Relaxed surfaces of Ti5V4C6 (C2/m)

Miller indices refer to the conventional cell with roughly a = 5.2 Å, b = 9.0 Å, c = 21.3 Å, beta = 94.7°. A slab's termination, or an adsorbate's site, needn't be the most stable one. Unless it was free, the lattice is the bulk crystal's, which may come from another functional.

A (001) slab (18 C, 15 Ti and 12 V atoms), relaxed in r2SCAN with the first 23 atoms held:
45
Lattice="5.1669 0 0 -2.5834 4.474 0 0 0 34.0457" pbc="T T F"
Ti 1.625 0 12.3
Ti -0.857 1.55 12.3
Ti 1.727 2.924 12.3
C 5.14 0 13.578
C 2.553 1.494 13.579
C -0.03 2.98 13.579
V 3.415 0 14.618
V 0.831 1.491 14.671
V 3.415 2.983 14.671
V 1.698 0 16.912
V 4.28 1.487 16.865
V 1.696 2.987 16.865
C 5.141 0 17.951
C 2.56 1.493 17.953
C -0.024 2.981 17.953
Ti 3.484 0 19.25
Ti 0.803 1.546 19.219
Ti 3.387 2.928 19.219
C 4.288 1.491 20.539
C 1.705 2.983 20.539
Ti 0 0 21.78
Ti 2.583 1.602 21.78
Ti 0 2.872 21.78
V 0.832 1.491 7.443
V 3.415 2.983 7.443
V 3.415 0 7.478
C 1.693 0 8.419
C 4.277 1.492 8.418
C 1.693 2.982 8.418
Ti 0.024 0 9.746
Ti 2.528 1.538 9.745
Ti -0.056 2.936 9.745
C 0.832 1.491 11.028
C 3.415 2.983 11.028
C 0.875 1.488 23.002
C -1.709 2.986 23.002
Ti 1.694 0 24.287
Ti -0.811 1.534 24.32
Ti 1.772 2.94 24.32
C 0.021 0 25.636
C 2.608 1.488 25.627
C 0.025 2.986 25.627
V 3.462 0 26.576
V 0.889 1.491 26.603
V -1.694 2.983 26.603
